Relaxed structures: I41md TaP(001) on Pa-3 FeS2(100)

5 cells of TaP(001) on 2 of FeS2(100), with [120] along [011]; the film is strained by +2.7% and +2.7% in the plane and −2.1% along its normal. The learned potential PET-MAD placed the film on the substrate, for up to three pairs of terminations. DFT then relaxed up to 6 Å on each side of the interface, with the rest of the substrate held and the rest of the film rigid, and the same atoms of each slab alone.

The interface (36 Fe, 25 P, 72 S and 25 Ta atoms), relaxed in r2SCAN+rVV10:
158
Lattice="5.3892 5.3892 0 -5.3892 5.3892 0 0 0 50.4" pbc="T T F"
S -0.646 2.061 6.95
S -0.646 7.45 6.95
S -2.053 4.755 6.953
S 3.337 4.755 6.953
Fe -0.049 0.066 7.67
Fe -2.644 2.758 7.67
Fe 2.745 2.758 7.67
Fe -0.049 5.455 7.67
S 0.63 3.357 8.087
S -3.325 6.05 8.089
S 2.064 6.05 8.089
S 0.63 8.746 8.087
S -0.619 0.629 9.621
S -2.073 3.322 9.622
S 3.316 3.322 9.622
S -0.619 6.018 9.621
Fe -0.005 2.689 10.233
Fe -2.685 5.382 10.234
Fe 2.704 5.382 10.234
Fe -0.005 8.078 10.233
S 0.629 4.759 10.849
S -3.321 7.453 10.849
S 2.068 7.453 10.849
S 0.629 10.148 10.849
S -0.619 2.075 12.293
S -2.075 4.77 12.293
S 3.314 4.77 12.293
S -0.619 7.465 12.293
Fe 0 0 12.912
Fe -2.695 2.695 12.912
Fe 2.695 2.695 12.912
Fe 0 5.389 12.912
S 0.619 3.314 13.531
S -3.314 6.008 13.531
S 2.075 6.008 13.531
S 0.619 8.703 13.531
S -0.619 0.619 14.988
S -2.075 3.314 14.988
S 3.314 3.314 14.988
S -0.619 6.008 14.988
Fe 0 2.695 15.607
Fe -2.695 5.389 15.607
Fe 2.695 5.389 15.607
Fe 0 8.084 15.607
S 2.075 2.075 16.226
S -4.77 4.77 16.226
S 0.619 4.77 16.226
S 2.076 7.465 16.226
S -0.619 2.075 17.682
S -2.075 4.77 17.682
S 3.314 4.77 17.682
S -0.619 7.465 17.682
Fe 0 0 18.301
Fe -2.695 2.695 18.301
Fe 2.695 2.695 18.301
Fe 0 5.389 18.301
S 0.619 3.314 18.92
S -3.314 6.008 18.92
S 2.075 6.008 18.92
S 0.619 8.703 18.92
S -0.619 0.619 20.377
S -2.075 3.314 20.377
S 3.314 3.314 20.377
S -0.619 6.008 20.377
Fe 0 2.695 20.996
Fe -2.695 5.389 20.996
Fe 2.695 5.389 20.996
Fe 0 8.084 20.996
S 2.075 2.075 21.615
S -4.77 4.77 21.615
S 0.619 4.77 21.615
S 2.076 7.465 21.615
S -0.619 2.075 23.071
S -2.075 4.77 23.071
S 3.314 4.77 23.071
S -0.619 7.465 23.071
Fe 0 0 23.69
Fe -2.695 2.695 23.69
Fe 2.695 2.695 23.69
Fe 0 5.389 23.69
S 0.619 3.314 24.31
S -3.314 6.008 24.31
S 2.075 6.008 24.31
S 0.619 8.703 24.31
S -2.077 3.313 25.762
S -0.621 6.005 25.756
S 4.77 6.003 25.755
S -2.075 8.701 25.761
Fe 0.001 2.683 26.385
Fe -2.693 5.377 26.388
Fe 2.702 5.379 26.391
Fe -0.003 8.073 26.41
S 2.059 2.073 26.982
S -4.761 4.769 27.007
S 0.622 4.777 26.992
S 2.081 7.467 27.009
S -0.643 2.026 28.438
S -2.018 4.731 28.49
S 3.382 4.701 28.459
S -0.727 7.391 28.457
Fe -0.025 0.035 29.033
Fe -2.581 2.71 29.069
Fe -0.049 5.43 29.06
Fe -2.664 8.085 29.078
S 0.654 3.477 29.653
S -3.454 6.14 29.651
S 1.892 6.202 29.681
S 0.835 8.881 29.746
Ta -0.968 3.945 31.472
Ta 3.334 6.155 31.524
Ta 0.1 7.153 31.453
Ta 2.201 2.788 31.569
Ta -4.201 5.018 31.638
P 0.054 1.779 32.427
P 1.197 5.021 32.441
P -2 6.069 32.42
P 2.276 8.249 32.45
P -1.056 9.297 32.374
Ta 0.648 3.397 34.295
Ta -2.581 4.466 34.314
Ta 4.955 5.541 34.289
Ta 1.721 6.622 34.308
Ta -1.494 7.702 34.293
P -1.505 2.31 35.213
P 2.807 4.467 35.208
P -0.427 5.542 35.213
P -3.66 6.629 35.204
P 0.646 8.779 35.207
Ta 0.112 1.778 37.078
Ta 1.19 5.012 37.078
Ta -2.043 6.09 37.078
Ta 2.268 8.245 37.078
Ta -0.965 9.323 37.078
P 2.27 2.855 37.982
P -0.964 3.933 37.982
P -4.197 5.011 37.982
P 3.348 6.089 37.982
P 0.114 7.166 37.982
Ta -1.498 2.314 39.84
Ta 2.813 4.47 39.84
Ta -0.42 5.548 39.84
Ta -3.654 6.626 39.84
Ta 0.658 8.781 39.84
P 0.657 3.393 40.765
P -2.576 4.471 40.765
P 4.969 5.549 40.765
P 1.735 6.627 40.765
P -1.499 7.704 40.765
Ta 2.275 2.848 42.701
Ta -0.959 3.926 42.701
Ta -4.193 5.004 42.701
Ta 3.352 6.081 42.701
Ta 0.119 7.159 42.701
P 0.116 1.77 43.552
P 1.194 5.003 43.552
P -2.039 6.081 43.552
P 2.272 8.237 43.552
P -0.962 9.315 43.552

The strained slab of I41md TaP(001) alone (25 P and 25 Ta atoms), relaxed in r2SCAN+rVV10:
50
Lattice="5.3892 5.3892 0 -5.3892 5.3892 0 0 0 25.6" pbc="T T F"
Ta 2.301 2.852 6.889
Ta -0.933 3.93 6.889
Ta -4.166 5.007 6.889
Ta 3.378 6.085 6.889
Ta 0.145 7.163 6.889
P 0.145 1.774 7.378
P 1.223 5.007 7.378
P -2.01 6.085 7.379
P 2.301 8.241 7.379
P -0.932 9.319 7.379
Ta 0.689 3.389 9.382
Ta -2.545 4.467 9.382
Ta 5 5.545 9.382
Ta 1.766 6.623 9.382
Ta -1.467 7.701 9.382
P -1.468 2.311 10.311
P 2.844 4.467 10.311
P -0.39 5.545 10.312
P -3.623 6.623 10.311
P 0.688 8.778 10.312
Ta 0.149 1.773 12.187
Ta 1.227 5.006 12.187
Ta -2.007 6.084 12.187
Ta 2.305 8.24 12.187
Ta -0.929 9.318 12.187
P 2.306 2.85 13.091
P -0.927 3.928 13.091
P -4.161 5.006 13.091
P 3.384 6.083 13.091
P 0.15 7.161 13.091
Ta -1.462 2.309 14.949
Ta 2.85 4.465 14.949
Ta -0.384 5.543 14.949
Ta -3.618 6.62 14.949
Ta 0.694 8.776 14.949
P 0.694 3.388 15.874
P -2.54 4.466 15.874
P 5.005 5.544 15.874
P 1.771 6.621 15.874
P -1.462 7.699 15.874
Ta 2.311 2.843 17.81
Ta -0.923 3.921 17.81
Ta -4.156 4.998 17.81
Ta 3.389 6.076 17.81
Ta 0.155 7.154 17.81
P 0.153 1.765 18.661
P 1.23 4.998 18.661
P -2.003 6.076 18.661
P 2.308 8.232 18.661
P -0.925 9.31 18.661
